Relaxed structures: Pm-3m TmAu(111) on P6/mmm LaCu2(0001)

3 cells of TmAu(111) on 4 of LaCu2(0001), with [11-2] along [11-20]; the film is strained by −0.4% and −0.4% in the plane and +0.5% along its normal. The learned potential PET-MAD placed the film on the substrate, for up to three pairs of terminations. DFT then relaxed up to 6 Å on each side of the interface, with the rest of the substrate held and the rest of the film rigid, and the same atoms of each slab alone.

The interface (18 Au, 24 Cu, 12 La and 18 Tm atoms), relaxed in r2SCAN+rVV10:
72
Lattice="8.5666 0 0 -4.2833 7.4189 0 0 0 35.84" pbc="T T F"
La 2.144 3.703 6.829
La 6.427 3.703 6.829
La 0.002 7.413 6.829
La 4.285 7.413 6.829
Cu 2.146 1.233 8.462
Cu 6.429 1.233 8.462
Cu 0.002 2.469 8.465
Cu 4.286 2.469 8.465
Cu 0.004 4.942 8.462
Cu 4.288 4.942 8.462
Cu -2.139 6.179 8.465
Cu 2.144 6.179 8.465
La 2.135 3.703 10.421
La 6.418 3.703 10.421
La -0.007 7.413 10.421
La 4.277 7.413 10.421
Cu 2.144 1.226 12.343
Cu 6.434 1.234 12.327
Cu -0.004 2.469 12.298
Cu 4.274 2.48 12.326
Cu 4.279 4.942 12.297
Cu 2.129 6.18 12.345
Cu -0.002 4.926 12.37
Cu -2.16 6.172 12.368
La 4.288 0.01 14.22
La 8.546 0.002 14.203
La 2.154 3.692 14.204
La 6.409 3.683 14.251
Cu 6.451 1.18 15.924
Cu 2.126 1.278 15.909
Cu 4.22 2.467 15.925
Cu -0.051 4.919 15.869
Cu -2.141 6.125 15.87
Cu 2.184 6.191 15.907
Cu -0.025 2.459 16.805
Cu 4.282 4.918 16.801
Au 5.884 2.775 17.798
Au 1.589 4.59 17.772
Au -3.249 7.381 17.772
Tm 2.97 2.237 18.444
Tm -1.312 5.148 18.425
Tm 2.591 7.403 18.444
Au -0.044 2.446 19.504
Au 4.279 4.897 19.5
Au -0.032 7.368 19.886
Tm 5.746 2.539 20.606
Tm 1.478 4.839 20.599
Tm -2.976 7.409 20.599
Au 2.875 2.373 21.648
Au -1.404 4.988 21.604
Au 2.756 7.39 21.647
Tm -0.019 2.45 22.63
Tm 4.27 4.92 22.63
Tm -0.028 7.374 22.73
Au 5.685 2.432 23.524
Au 1.402 4.905 23.524
Au -2.881 7.378 23.524
Tm 2.83 2.43 24.642
Tm -1.453 4.904 24.642
Tm 2.83 7.377 24.642
Au -0.027 2.431 25.858
Au 4.256 4.904 25.858
Au -0.027 7.377 25.858
Tm 5.681 2.43 26.751
Tm 1.398 4.903 26.751
Tm -2.886 7.376 26.751
Au 2.822 2.433 27.767
Au -1.461 4.906 27.767
Au 2.822 7.379 27.767
Tm -0.034 2.431 28.817
Tm 4.249 4.904 28.817
Tm -0.034 7.377 28.817

The strained slab of Pm-3m TmAu(111) alone (18 Au and 18 Tm atoms), relaxed in r2SCAN+rVV10:
36
Lattice="8.5666 0 0 -4.2833 7.4189 0 0 0 25.6" pbc="T T F"
Au 1.434 0.008 7.502
Au 5.716 2.482 7.502
Au 1.434 4.956 7.502
Tm 7.147 0.013 8.104
Tm 2.861 2.485 8.105
Tm -1.42 4.957 8.104
Au -0.004 2.464 9.26
Au 4.279 4.938 9.258
Au -0.005 7.41 9.258
Tm 1.429 0.001 10.219
Tm 5.71 2.473 10.219
Tm 1.429 4.947 10.219
Au 7.143 0.006 11.138
Au 2.858 2.479 11.142
Au -1.425 4.95 11.134
Tm -0.005 2.465 12.279
Tm 4.279 4.938 12.278
Tm -0.005 7.41 12.279
Au 5.697 2.449 13.128
Au 1.413 4.921 13.128
Au -2.87 7.394 13.128
Tm 2.841 2.447 14.245
Tm -1.442 4.92 14.245
Tm 2.841 7.393 14.245
Au -0.016 2.447 15.462
Au 4.267 4.92 15.462
Au -0.016 7.393 15.462
Tm 5.692 2.446 16.355
Tm 1.409 4.919 16.355
Tm -2.874 7.392 16.355
Au 2.834 2.449 17.371
Au -1.45 4.922 17.371
Au 2.834 7.395 17.371
Tm -0.023 2.447 18.421
Tm 4.26 4.92 18.421
Tm -0.023 7.393 18.421

The interface (18 Au, 24 Cu, 12 La and 18 Tm atoms), relaxed in r2SCAN+rVV10:
72
Lattice="8.5666 0 0 -4.2833 7.4189 0 0 0 35.84" pbc="T T F"
La 2.144 3.703 6.885
La 6.427 3.703 6.885
La 0.002 7.413 6.885
La 4.285 7.413 6.885
Cu 2.146 1.233 8.518
Cu 6.429 1.233 8.518
Cu 0.002 2.469 8.521
Cu 4.286 2.469 8.521
Cu 0.004 4.942 8.518
Cu 4.288 4.942 8.518
Cu -2.139 6.179 8.521
Cu 2.144 6.179 8.521
La 2.135 3.703 10.477
La 6.418 3.703 10.477
La -0.007 7.413 10.477
La 4.277 7.413 10.477
Cu 2.161 1.252 12.334
Cu -0.006 4.94 12.258
Cu -2.147 6.176 12.257
Cu 2.143 6.208 12.336
Cu -0.026 2.46 12.353
Cu 4.281 4.919 12.353
Cu 6.428 1.249 12.65
Cu 4.288 2.483 12.652
La 2 3.792 14.21
La -4.14 7.338 14.205
La -0.075 7.286 14.302
La -2.034 3.897 14.414
Cu 6.542 1.202 15.548
Cu 4.199 2.557 15.542
Cu 2.162 1.289 16.279
Cu 2.177 6.222 16.282
Cu -0.151 2.449 16.544
Cu 0.01 5.089 16.512
Cu -2.024 6.263 16.527
Cu 4.34 4.786 16.587
Tm 1.976 3.739 17.679
Tm -4.186 7.304 17.659
Tm 5.011 1.27 17.765
Au -2.035 3.863 17.801
Au 2.332 1.255 19.017
Au 2.07 6.376 19.026
Tm -0.818 5.99 19.452
Tm -0.649 2.135 19.814
Tm 4.336 4.226 19.797
Au 5.095 1.414 20.711
Au 1.171 4.184 20.798
Au -3.39 6.815 20.808
Tm 2.419 1.711 21.81
Tm 2.405 6.659 21.82
Tm -1.881 4.159 22.102
Au -0.451 6.654 22.578
Au 3.767 4.178 22.75
Au -0.406 1.638 22.758
Tm 5.259 1.694 23.754
Tm 0.976 4.167 23.754
Tm -3.308 6.64 23.754
Au 2.407 1.697 25.088
Au -1.877 4.17 25.088
Au 2.407 6.643 25.088
Tm -0.453 1.694 25.876
Tm 3.83 4.168 25.876
Tm -0.453 6.64 25.876
Au 5.253 1.693 26.805
Au 0.969 4.166 26.805
Au -3.314 6.639 26.805
Tm 2.4 1.696 28.113
Tm -1.883 4.168 28.113
Tm 2.4 6.642 28.113
Au -0.459 1.696 28.735
Au 3.825 4.169 28.735
Au -0.459 6.642 28.735

The strained slab of Pm-3m TmAu(111) alone (18 Au and 18 Tm atoms), relaxed in r2SCAN+rVV10:
36
Lattice="8.5666 0 0 -4.2833 7.4189 0 0 0 25.6" pbc="T T F"
Tm 5.284 1.744 7.535
Tm 1.001 4.218 7.535
Tm -3.282 6.691 7.536
Au 2.425 1.736 8.39
Au -1.859 4.209 8.388
Au 2.424 6.682 8.388
Tm -0.428 1.741 9.443
Tm 3.855 4.214 9.444
Tm -0.428 6.687 9.444
Au 5.287 1.75 10.448
Au 1.004 4.221 10.449
Au -3.28 6.696 10.448
Tm 2.426 1.736 11.49
Tm -1.857 4.21 11.49
Tm 2.426 6.683 11.49
Au -0.44 1.718 12.423
Au 3.842 4.191 12.424
Au -0.44 6.663 12.425
Tm 5.274 1.72 13.435
Tm 0.99 4.193 13.435
Tm -3.293 6.666 13.435
Au 2.421 1.723 14.769
Au -1.862 4.196 14.769
Au 2.421 6.669 14.769
Tm -0.439 1.721 15.556
Tm 3.845 4.194 15.556
Tm -0.439 6.667 15.556
Au 5.267 1.72 16.485
Au 0.984 4.192 16.485
Au -3.299 6.665 16.485
Tm 2.415 1.722 17.794
Tm -1.869 4.195 17.794
Tm 2.415 6.668 17.794
Au -0.444 1.722 18.415
Au 3.839 4.195 18.415
Au -0.444 6.668 18.415

The interface (18 Au, 24 Cu, 12 La and 18 Tm atoms), relaxed in r2SCAN+rVV10:
72
Lattice="8.5666 0 0 -4.2833 7.4189 0 0 0 35.84" pbc="T T F"
Cu 2.147 1.245 6.504
Cu 6.431 1.245 6.504
Cu 0.005 2.481 6.502
Cu 4.288 2.481 6.502
Cu 0.006 4.955 6.504
Cu 4.289 4.955 6.504
Cu -2.137 6.191 6.502
Cu 2.147 6.191 6.502
La 0.006 0.005 8.261
La 4.289 0.005 8.261
La -2.136 3.714 8.261
La 2.148 3.714 8.261
Cu 2.143 1.24 10.183
Cu 6.426 1.24 10.183
Cu -0.001 2.476 10.186
Cu 4.282 2.476 10.186
Cu 0.001 4.949 10.183
Cu 4.284 4.949 10.183
Cu -2.143 6.186 10.186
Cu 2.141 6.186 10.186
La -2.141 3.722 12.045
La 8.542 0.033 12.118
La 2.153 3.714 12.075
La -0.018 7.4 12.145
Cu 4.302 2.447 13.949
Cu 4.298 4.993 13.928
Cu 6.392 1.244 14.021
Cu 0.015 2.517 13.988
Cu 0.008 4.925 13.986
Cu -2.183 6.197 13.999
Cu 2.152 1.233 14.092
Cu 2.145 6.207 14.087
La 2.419 3.73 15.745
La 6.366 3.746 15.776
La -0.124 0.348 15.945
La -0.129 7.085 15.983
Au 5.48 1.354 17.991
Au 0.636 3.766 18.036
Au -3.054 6.168 17.998
Tm 2.5 1.419 18.758
Tm 2.471 6.065 18.787
Tm -1.999 3.744 19.128
Au -0.388 1.19 19.376
Au -0.401 6.3 19.451
Au 3.807 3.733 20.114
Tm 5.311 1.123 20.865
Tm 0.931 3.715 20.882
Tm -3.291 6.37 20.855
Au 2.438 1.295 21.963
Au -1.891 3.713 22.027
Au 2.435 6.155 21.964
Tm -0.442 6.206 22.918
Tm -0.436 1.269 22.958
Tm 3.853 3.732 22.989
Au 5.277 1.261 23.822
Au 0.993 3.734 23.822
Au -3.29 6.207 23.822
Tm 2.421 1.259 24.94
Tm -1.862 3.732 24.94
Tm 2.421 6.205 24.94
Au -0.436 1.259 26.156
Au 3.848 3.732 26.156
Au -0.436 6.205 26.156
Tm 5.272 1.259 27.049
Tm 0.989 3.732 27.049
Tm -3.294 6.205 27.049
Au 2.414 1.262 28.065
Au -1.869 3.735 28.065
Au 2.414 6.208 28.065
Tm -0.443 1.259 29.115
Tm 3.841 3.732 29.115
Tm -0.443 6.205 29.115
